Relaxed structures: amorphous Al56Hf44 oxynitride with 50% N

A learned potential made each cell by melting and quenching, and DFT then relaxed it at 0 K.

A cell of the glass, with its volume free (Al23Hf19N29O29), relaxed in r2SCAN+rVV10:
100
Lattice="10.7096 0 0 0 10.7096 0 0 0 10.7096" pbc="T T T"
O 7.071 3.045 0.227
N 9.042 0.647 0.405
Hf 3.942 1.164 0.437
O 0.424 9.683 0.375
Hf 0.45 0.947 0.545
Al 3.73 4.128 0.584
Al 9.587 6.014 0.636
O 10.557 2.997 0.715
Hf 3.524 7.632 0.68
O 7.935 5.512 0.82
O 9.708 7.744 0.902
Al 6.288 5.927 1.17
O 7.254 9.535 1.26
N 2.882 5.676 1.378
O 5.52 7.402 1.623
N 4.434 9.848 1.556
O 4.054 2.819 1.786
Al 7.439 3.501 1.912
Al 0.285 8.712 1.851
O 10.489 5.576 2.093
N 2.027 8.133 2.238
Hf 8.28 0.259 2.417
O 0.798 1.179 2.45
O 6.047 4.66 2.458
Al 5.92 8.958 2.518
Hf 10.53 3.029 2.721
N 6.985 1.875 2.767
Hf 1.706 6.148 3.024
Al 3.298 9.326 3.119
N 9.85 9.476 3.093
N 8.716 3.937 3.195
Al 9.22 5.671 3.389
Hf 5.169 2.644 3.55
O 1.22 4.033 3.584
O 7.677 6.592 3.592
O 7.199 9.673 3.667
O 9.488 1.474 3.823
O 4.831 8.624 4.037
Al 6.493 5.333 4.116
O 4.98 0.8 4.309
N 2.317 10.248 4.298
Hf 0.39 0.071 4.453
N 2.831 5.873 4.646
N 10.146 6.593 4.626
Hf 8.923 8.301 4.571
O 3.439 2.79 4.708
Hf 8.089 2.677 4.929
N 6.272 3.726 5.027
Al 2.317 4.095 4.95
O 5.634 6.094 5.429
Hf 3.271 0.883 5.531
Hf 6.344 10.418 5.453
Al 5.312 7.783 5.594
O 10.181 9.394 5.791
N 0.992 1.402 5.919
O 7.474 1.124 6.085
N 7.096 8.473 6.053
N 9.361 3.67 6.205
Al 10.352 5.628 6.225
N 1.386 4.397 6.54
Hf 2.557 6.28 6.624
Al 0.26 2.92 6.699
Al 5.646 4.827 6.819
O 3.981 7.817 6.796
N 4.799 10.482 6.78
N 0.73 7.024 7.126
Al 0.322 8.848 7.308
N 3.293 1.792 7.466
N 8.943 5.87 7.633
Al 1.542 1.008 7.745
N 3.956 5.062 7.67
Al 8.345 4.067 7.763
Hf 7.709 7.564 7.835
N 1.702 9.924 7.86
N 6.542 3.58 7.964
O 6.149 6.332 8.039
Hf 5.291 1.425 8.168
Hf 3.631 9.349 8.192
Hf 2.789 3.484 8.38
N 0.733 2.505 8.5
Al 10.354 6.697 8.572
N 9.708 8.479 8.603
Al 4.516 6.474 8.878
O 8.964 3.129 9.181
O 6.962 0.676 9.297
N 4.461 0.089 9.491
N 2.707 6.892 9.585
N 4.774 8.174 9.629
O 7.386 8.464 9.619
Al 10.61 3.596 9.733
Al 5.988 3.813 9.701
N 4.463 2.805 9.815
N 10.666 5.498 9.962
Al 8.07 1.82 10.055
O 2.204 4.008 10.286
Hf 9.102 9.253 10.396
Hf 5.882 9.62 10.388
O 2.198 1.18 10.465
Al 1.73 5.686 10.494
O 5.234 5.253 10.557

A cell of the glass, with its volume free (Al24Hf19N30O29), relaxed in r2SCAN+rVV10:
102
Lattice="10.6581 0 0 0 10.6581 0 0 0 10.6581" pbc="T T T"
Hf 4.699 8.172 0.135
Al 4.198 3.009 0.203
O 0.957 10.22 0.215
Al 10.167 6.347 0.293
N 2.787 4.09 0.558
Hf 7.166 5.056 0.637
Al 7.112 9.96 0.627
O 5.764 6.437 0.8
N 3.166 6.871 0.837
O 1.516 1.897 1.171
O 4.182 1.569 1.297
Al 1.58 7.702 1.31
N 8.808 10.253 1.333
O 8.351 2.547 1.431
N 5.555 3.77 1.358
Hf 2.551 0.246 1.573
O 5.858 9.283 1.644
O 0.14 3.863 1.671
Hf 4.246 5.345 1.921
N 10.502 7.248 1.951
Al 1.843 3.46 2.142
Al 5.482 2.147 2.384
N 8.298 5.414 2.357
O 2.28 8.923 2.353
Al 8.358 1.034 2.486
Hf 10.072 9.242 2.892
Hf 9.314 3.698 3.004
O 2.645 4.813 3.036
O 0.692 0.062 3.088
N 6.656 0.96 3.154
O 3.493 0.264 3.472
Al 9.752 6.532 3.633
Hf 6.305 9.663 3.677
N 5.327 5.57 3.838
Al 7.178 5.655 3.8
O 4.609 8.313 3.799
N 9.291 1.787 3.92
N 1.734 2.596 3.908
O 4.639 2.605 3.865
Al 3.129 9.258 3.879
N 8.385 9.709 4.073
Al 0.392 1.368 4.236
O 10.503 4.995 4.199
Al 3.27 1.715 4.513
O 7.607 3.98 4.561
N 10.52 8.029 4.588
Al 4.338 6.849 4.719
Hf 1.759 4.463 4.922
O 2.578 6.446 4.941
N 8.051 6.825 4.865
Hf 5.428 3.912 5.187
Hf 7.874 0.936 5.41
N 2.589 9.202 5.563
N 6.115 10.131 5.708
Hf 8.874 8.54 5.8
O 0.72 0.865 5.898
O 3.586 4.013 5.889
Hf 1.4 7.716 5.971
N 3.436 1.303 6.355
Al 7.94 3.678 6.416
O 4.764 7.172 6.37
N 6.375 2.297 6.495
Al 2.134 10.614 6.54
Al 7.62 6.215 6.621
Al 5.227 0.826 6.672
O 9.038 2.312 6.65
O 8.954 10.424 6.747
N 6.41 4.893 6.792
N 1.122 3.941 6.863
O 8.96 5.061 6.974
O 10.263 7.542 7.264
N 7.574 7.803 7.51
Hf 5.71 8.673 7.492
Hf 10.285 1.092 7.647
Hf 2.832 2.976 7.691
Al 3.792 6.496 7.728
Hf 0.126 5.38 7.78
N 1.885 6.733 7.856
N 1.22 9.896 8.01
O 5.313 10.552 8.188
Hf 5.784 3.73 8.367
N 3.866 4.821 8.568
Al 0.543 8.303 8.669
N 1.504 1.81 8.858
N 4.526 7.709 8.883
N 4.447 2.295 9.172
Al 8.168 7.975 9.246
O 9.607 9.027 9.425
Al 2.03 0.02 9.452
N 9.548 1.476 9.708
N 7.318 3.746 9.653
Al 4.943 0.624 9.752
N 0.315 4.902 9.798
Hf 2.427 5.664 9.927
O 6.81 8.839 9.959
O 8.55 6.526 10.234
O 0.885 7.43 10.257
Al 7.902 2.155 10.361
Hf 0.467 2.835 10.364
N 3.568 10.173 10.439
O 6.611 0.863 10.538
Al 9.89 10.43 10.512

A cell of the glass, with its volume free (Al25Hf18N29O30), relaxed in r2SCAN+rVV10:
102
Lattice="10.6428 0 0 0 10.6428 0 0 0 10.6428" pbc="T T T"
Al 7.438 9.987 0.026
O 1.125 0.713 0.118
O 3.72 0.723 0.07
Al 0.154 4.139 0.187
Al 3.081 4.467 0.176
N 3.402 8.479 0.168
N 1.772 3.249 0.281
Hf 1.531 7.19 0.358
O 6.517 8.484 0.377
Hf 5.004 7.045 0.53
Al 7.742 7.1 0.504
O 0.369 8.851 0.46
Hf 5.396 1.913 0.722
N 8.894 0.093 0.921
O 9.994 2.786 0.971
N 6.536 5.773 0.989
O 0.236 5.656 1.116
Al 3.806 10.017 1.225
Al 0.922 1.971 1.281
N 3.669 5.636 1.527
Al 8.684 1.792 1.575
Al 9.789 9.306 1.652
N 7.069 2.782 1.804
O 5.396 0.102 1.902
N 8.809 7.725 1.93
Hf 5.516 4.588 2.279
N 4.428 2.655 2.498
O 1.448 1.892 2.915
O 3.168 10.086 2.904
Hf 10.153 6.396 2.951
N 1.557 7.228 2.958
Al 2.818 5.789 3.205
O 10.641 9.863 3.172
N 9.378 1.885 3.34
Al 2.883 2.758 3.389
O 6.105 7.827 3.442
Al 7.826 8.124 3.545
Hf 5.006 0.892 3.75
Hf 7.776 3.094 3.753
N 9.477 4.641 3.786
O 6.674 4.873 3.836
Hf 1.712 9.065 3.842
N 1.996 4.284 3.952
O 8.091 9.835 4.054
Al 9.52 0.288 4.155
Hf 0.238 3.163 4.294
N 4.279 5.619 4.433
N 9.129 7.236 4.613
N 6.555 1.757 4.719
Al 5.138 7.287 4.758
O 3.563 2.163 5.028
O 5.407 10.103 5.226
O 3.644 8.128 5.368
Al 5.904 5.061 5.47
O 1.101 1.878 5.63
Hf 8.978 5.346 5.676
N 0.867 8.629 5.73
Hf 3.105 4.275 5.837
O 7.495 3.963 5.916
N 9.328 0.75 5.951
Hf 7.429 10.583 5.967
Al 9.727 8.167 6.089
O 2.711 10.448 6.091
N 6.269 6.699 6.215
Al 6.286 2.644 6.345
N 10.421 4.055 6.319
Al 2.243 7.568 6.335
Al 4.206 9.565 6.359
Al 2.602 1.526 6.61
O 2.203 5.896 6.646
N 5.006 3.966 6.709
O 8.119 8.797 6.84
Hf 10.354 2.074 7.17
O 9.879 6.671 7.167
Al 1.313 9.794 7.206
N 6.679 1.239 7.396
O 2.298 3.286 7.563
O 2.551 8.472 7.841
Hf 6.626 7.659 7.918
O 3.89 1.217 7.967
N 5.163 9.277 7.963
N 1.181 0.815 8.11
Hf 0.766 5.318 8.113
O 10.514 9.171 8.088
Al 5.399 0.422 8.461
Hf 5.32 4.558 8.727
Al 9.54 7.783 8.788
O 9.209 1.428 8.852
Al 7.514 1.895 8.9
N 7.121 3.694 8.928
Al 3.899 8.275 8.971
N 4.99 6.686 9.111
N 10.092 4.237 9.171
Al 8.416 4.865 9.232
N 8.08 6.661 9.292
O 0.366 6.966 9.353
Hf 2.526 1.82 9.494
O 8.604 9.168 9.569
Hf 10.287 10.532 9.642
O 2.279 5.614 9.687
N 6.481 0.751 9.967
N 4.402 3.382 10.093

A cell of the glass, with its volume free (Al23Hf19N29O29), relaxed in r2SCAN+rVV10:
100
Lattice="10.6856 0 0 0 10.6856 0 0 0 10.6856" pbc="T T T"
Al 8.748 6.105 0.02
N 6.709 1.713 0.177
O 3.44 4.286 0.309
O 8.312 4.356 0.344
N 1.771 7.592 0.348
O 9.345 0.385 0.5
Al 1.788 3.775 0.484
Al 0.399 0.92 0.967
Hf 5.147 2.863 1.17
O 5.809 5.04 1.228
Al 0.449 8.693 1.208
O 0.715 4.947 1.377
N 7.194 9.604 1.538
O 4.455 8.237 1.572
N 1.371 2.434 1.662
N 8.155 6.614 1.728
Hf 3.322 10.146 1.671
N 4.062 1.231 1.847
Al 1.427 6.475 1.785
Hf 7.836 0.967 1.853
Al 7.44 4.59 1.97
N 1.194 10.19 1.956
Hf 6.63 7.793 2.321
N 6.725 2.856 2.511
O 9.681 1.771 2.623
N 0.177 7.601 2.696
Al 2.863 2.252 2.807
Hf 10.546 3.642 2.796
O 4.008 3.616 2.886
N 2.706 6.339 3.021
N 8.793 4.555 3.238
Al 3.874 7.72 3.202
Al 4.102 5.181 3.644
Hf 9.232 6.56 3.564
N 3.307 9.389 3.686
N 5.258 6.716 3.758
Hf 1.082 9.152 3.896
N 7.725 0.625 3.959
N 7.643 7.889 4.197
O 0.222 5.288 4.363
O 2.63 1.775 4.502
Hf 6.613 2.372 4.482
Al 1.785 6.034 4.587
Hf 9.597 1.208 4.694
O 0.275 2.831 4.653
Al 8.004 9.626 4.83
N 9.91 9.739 4.757
N 3.002 4.826 5.204
Al 6.397 6.732 5.207
Hf 3.571 0.036 5.26
N 5.226 1.218 5.364
O 1.537 7.562 5.452
Al 10.008 4.135 5.619
N 5.988 4.798 5.579
O 1.615 10.244 5.558
N 8.36 2.786 5.809
Hf 2.202 3.091 6.034
O 8.889 5.546 6.036
Al 7.515 4.358 6.43
Al 4.349 5.152 6.432
O 7.581 10.471 6.446
Hf 0.043 9.684 6.713
Al 5.909 0.324 6.84
N 10.073 0.86 6.902
O 4.05 6.893 6.858
N 6.77 7.395 6.907
N 0.476 3.779 7.049
Al 2.407 7.498 7.039
N 4.358 9.93 7.185
Al 8.287 1.427 7.263
O 2.198 1.49 7.42
O 3.824 3.691 7.36
O 9.719 8.258 7.761
Hf 8.413 6.695 7.863
N 6.47 1.775 7.989
N 1.699 8.956 8.007
O 1.634 6.266 8.07
O 7.634 4.697 8.151
Hf 5.439 8.185 8.176
Hf 0.374 2.001 8.402
Al 4.861 2.738 8.365
Al 0.589 4.908 8.492
Hf 2.858 10.609 8.648
O 9.053 2.199 8.784
N 6.546 9.74 9.136
Hf 0.553 7.651 9.239
O 4.265 1.37 9.341
N 10.003 5.95 9.323
Al 5.951 0.692 9.559
Hf 7.545 3.205 9.586
O 1.036 3.603 9.605
O 5.511 3.844 9.607
N 4.647 6.909 9.646
O 7.742 7.295 9.748
O 1.122 0.76 9.867
O 3.52 9.653 10.331
Al 4.81 5.296 10.43
Hf 8.067 9.332 10.443
O 9.997 8.567 10.596
Al 3.581 7.886 10.681

A cell of the glass, with its volume free (Al24Hf19N30O29), relaxed in r2SCAN+rVV10:
102
Lattice="10.8686 0 0 0 10.8686 0 0 0 10.8686" pbc="T T T"
Hf 4.609 1.735 0.025
N 7.934 9.313 0.249
Hf 7.72 0.888 0.292
O 9.686 4.477 0.38
N 9.805 1.401 0.657
Hf 4.261 8.158 0.827
N 2.181 7.523 0.881
Hf 1.396 9.416 0.884
O 7.156 6.051 0.966
N 6.723 2.529 1.058
Hf 5.82 4.667 1.138
O 1.52 0.693 1.247
Al 2.542 5.786 1.423
O 9.898 6.844 1.396
O 3.307 9.886 1.474
N 4.36 6.097 1.67
Al 7.208 9.235 1.94
N 4.163 1.69 1.975
Hf 9.989 4.899 2.38
N 0.092 9.575 2.389
Hf 10.674 0.879 2.495
N 5.593 8.487 2.467
Al 2.961 0.498 2.573
N 1.339 5.064 2.655
Al 9.965 8.075 2.681
O 6.732 10.856 2.73
Hf 5.953 1.988 2.82
N 10.383 2.965 2.985
O 5.628 4.036 3.026
O 8.403 8.832 3.155
Al 4.857 6.945 3.277
N 1.659 1.435 3.663
Al 5.433 9.854 3.731
Hf 1.297 3.437 3.949
O 9.178 0.633 3.979
N 8.509 4.804 3.993
N 3.28 7.541 4.018
N 10.53 7.032 4.145
N 3.824 10.519 4.308
Al 6.706 4.48 4.353
Al 8.156 10.104 4.433
O 7.035 2.564 4.47
O 5.916 6.201 4.46
Hf 1.755 6.387 4.468
Hf 9.008 2.655 4.629
Al 2.996 8.98 5.071
O 2.587 4.656 5.189
Al 9.628 5.708 5.152
O 10.783 4.213 5.287
N 6.483 9.967 5.311
Hf 2.297 0.871 5.467
Hf 10.779 8.581 5.673
N 1.439 9.905 5.691
O 4.214 1.846 5.756
O 8.846 9.171 5.801
O 6.056 4.334 6.094
Al 5.725 6.075 6.202
N 1.444 7.26 6.36
Hf 5.079 0.052 6.487
N 9.128 2.347 6.588
O 3.849 9.041 6.64
O 1.38 2.238 6.716
Al 5.078 3.026 6.771
Al 2.842 4.985 6.925
N 9.654 5.952 6.945
Al 7.367 8.922 6.854
O 4.168 6.211 7.048
N 6.777 7.126 7.238
O 6.195 1.782 7.39
Hf 10.387 3.736 7.382
O 3.039 0.356 7.619
Al 0.384 6.516 7.709
O 10.714 8.847 7.684
N 3.697 3.614 7.841
O 1.311 4.964 7.822
Al 7.809 2.462 7.865
Hf 1.88 9.413 7.923
Al 2.627 2.074 8.016
O 5.801 9.689 7.95
Al 8.177 5.983 8.077
Hf 4.735 7.886 8.158
O 8.116 9.536 8.419
N 8.417 4.149 8.594
N 2.933 8.105 9.087
O 10.75 2.774 9.193
O 8.206 1.729 9.445
Hf 9.692 8.821 9.432
N 0.213 6.953 9.522
N 8.541 6.995 9.59
Al 6.605 9.676 9.594
Al 3.236 3.917 9.652
N 0.686 10.111 9.81
N 2.635 2.133 9.881
Al 1.926 6.911 10.039
Al 9.212 3.178 10.06
N 5.638 8.045 10.104
Hf 0.683 1.26 10.345
N 5.876 0.289 10.365
O 4.792 3.802 10.489
O 2.451 5.237 10.51
Al 9.819 6.158 10.595
Al 7.25 7.418 10.745

A cell of the glass, with its volume free (Al24Hf18N28O30), relaxed in r2SCAN+rVV10:
100
Lattice="10.6592 0 0 0 10.6592 0 0 0 10.6592" pbc="T T T"
N 4.806 0.83 0.107
Al 6.14 2.128 0.197
Al 5.282 5.254 0.487
Hf 2.003 5.928 0.527
Hf 8.915 5.803 0.723
N 4.901 3.451 0.855
O 2.404 1.641 1.007
Al 6.72 7.754 1.002
Hf 10.517 8.53 1.032
Al 8.531 10.546 0.995
N 7.527 1.504 1.225
O 1.224 4.171 1.162
N 6.935 5.866 1.296
Hf 9.365 2.575 1.396
N 3.854 6.068 1.357
N 8.261 8.787 1.459
Hf 3.417 10.495 1.523
N 10.341 6.684 1.925
O 9.687 0.674 2.128
Al 1.863 2.909 2.101
O 0.793 9.576 2.532
Al 4.406 7.118 2.718
N 5.969 8.09 2.661
O 4.921 0.475 2.755
Al 4.681 3.841 2.754
O 8.938 4.123 2.763
Al 6.565 1.243 2.874
N 3.53 8.804 2.943
O 0.375 2.51 3.036
Al 7.639 8.663 3.198
Al 0.332 0.553 3.309
O 3.114 3.158 3.328
O 2.216 0.605 3.528
N 6.251 3.029 3.456
Hf 7.151 5.228 3.515
Al 5.232 9.536 3.554
O 7.098 10.332 3.646
Al 10.118 6.911 3.711
N 5.019 5.481 3.874
Al 10.258 3.865 3.96
N 8.271 7.148 4.137
Hf 2.048 9.176 4.258
O 0.28 5.412 4.364
Al 2.973 1.851 4.591
N 0.358 8.073 4.89
O 10.607 0.317 5.035
O 5.135 9.477 5.327
Hf 6.091 2.99 5.523
O 9.891 3.091 5.488
N 7.57 4.743 5.486
O 3.175 7.486 5.508
N 4.431 1.697 5.6
Hf 4.516 5.91 5.84
O 1.833 2.053 5.944
Hf 1.057 6.525 6.055
Al 5.522 0.346 6.17
Hf 7.997 6.868 6.174
N 2.278 9.882 6.227
N 7.053 1.375 6.293
Al 0.095 1.798 6.373
Al 9.001 4.238 6.526
O 2.583 5.153 6.495
Al 3.9 8.9 6.571
Hf 0.111 9.522 6.627
N 6.032 6.922 6.826
O 5.118 4.207 6.879
N 9.781 5.851 6.899
O 8.777 8.549 7.198
Hf 2.903 0.972 7.443
N 9.849 0.615 7.593
N 0.853 7.762 7.723
N 4.596 10.453 7.668
Hf 7.924 1.456 8.031
O 0.615 2.867 7.952
O 8.742 3.346 8.016
Hf 2.125 4.21 8.203
O 3.981 7.943 8.185
Al 5.176 3.745 8.581
Al 10.356 6.528 8.566
Al 5.5 6.995 8.605
N 3.516 2.792 8.78
N 1.708 10.639 8.857
Hf 2.229 8.658 9.099
O 6.434 2.629 9.164
Al 10.075 3.482 9.23
Hf 8.319 8.797 9.172
O 7.176 10.605 9.166
Al 0.031 0.526 9.305
O 0.383 5.013 9.275
O 5.486 5.352 9.355
O 2.846 5.531 9.455
Hf 5.216 9.93 9.514
N 9.143 7.048 9.822
N 6.338 8.118 9.853
O 10.289 1.994 10.265
N 9.676 9.968 10.257
Al 3.663 2.283 10.558
O 8.972 3.973 10.631
N 1.328 7.765 10.597
O 3.628 9.221 10.631
